Relaxed structures: I4/mmm Ca4Bi2O(001) on Fd-3m Si(111)

3 cells of Ca4Bi2O(001) on 5 of Si(111), with [1-10] along [1-21]; the film is strained by −0.4% and −4.2% in the plane and +1.4% along its normal. The learned potential PET-MAD placed the film on the substrate, for up to three pairs of terminations. DFT then relaxed up to 6 Å on each side of the interface, with the rest of the substrate held and the rest of the film rigid, and the same atoms of each slab alone.

The strained slab of I4/mmm Ca4Bi2O(001) alone (18 Bi, 36 Ca and 9 O atoms), relaxed in r2SCAN+rVV10:
63
Lattice="0 6.6516 0 -9.6007 -3.3258 0 0 0 35.84" pbc="T T F"
Ca -5.141 -0.84 6.963
Ca -8.341 2.486 6.963
Ca -1.941 2.486 6.961
Bi -8.341 -0.84 7.173
Bi -5.141 2.486 7.173
Bi -1.941 5.812 7.173
O -5.141 -0.84 9.476
O -8.341 2.486 9.476
O -1.941 2.486 9.479
Ca -6.741 0.823 9.55
Ca -3.541 0.823 9.551
Ca -0.341 0.823 9.551
Ca -6.741 4.149 9.55
Ca -3.54 4.149 9.551
Ca -0.341 4.149 9.55
Bi -8.341 -0.839 11.93
Bi -5.141 2.487 11.93
Bi -1.94 5.813 11.93
Ca -5.142 -0.84 12.336
Ca -8.342 2.485 12.336
Ca -1.942 2.485 12.336
Ca -8.344 -0.839 15.17
Ca -5.144 2.487 15.17
Ca -1.943 5.813 15.17
Bi -5.143 -0.838 15.579
Bi -8.343 2.488 15.579
Bi -1.943 2.488 15.579
O -8.343 -0.837 17.93
Ca -6.742 0.824 17.93
Ca -3.541 0.824 17.928
Ca -0.341 0.824 17.93
O -5.142 2.488 17.93
Ca -3.541 4.149 17.93
Ca -6.742 4.15 17.928
Ca -0.341 4.15 17.928
O -1.942 5.814 17.93
Bi -5.141 -0.839 20.281
Bi -8.341 2.487 20.281
Bi -1.94 2.487 20.281
Ca -8.342 -0.84 20.687
Ca -5.142 2.485 20.687
Ca -1.942 5.811 20.687
Ca -5.144 -0.839 23.521
Ca -8.344 2.487 23.521
Ca -1.943 2.487 23.521
Bi -8.343 -0.838 23.93
Bi -5.143 2.488 23.93
Bi -1.943 5.814 23.93
Ca -6.745 0.823 26.281
Ca -3.542 0.823 26.282
Ca -0.344 0.823 26.281
Ca -6.742 4.149 26.282
Ca -3.544 4.149 26.281
Ca -0.342 4.149 26.282
O -5.143 -0.839 26.358
O -8.343 2.487 26.358
O -1.943 2.487 26.358
Bi -8.342 -0.838 28.692
Bi -5.142 2.488 28.692
Bi -1.942 5.814 28.692
Ca -5.142 -0.84 28.858
Ca -8.342 2.486 28.858
Ca -1.942 2.486 28.858
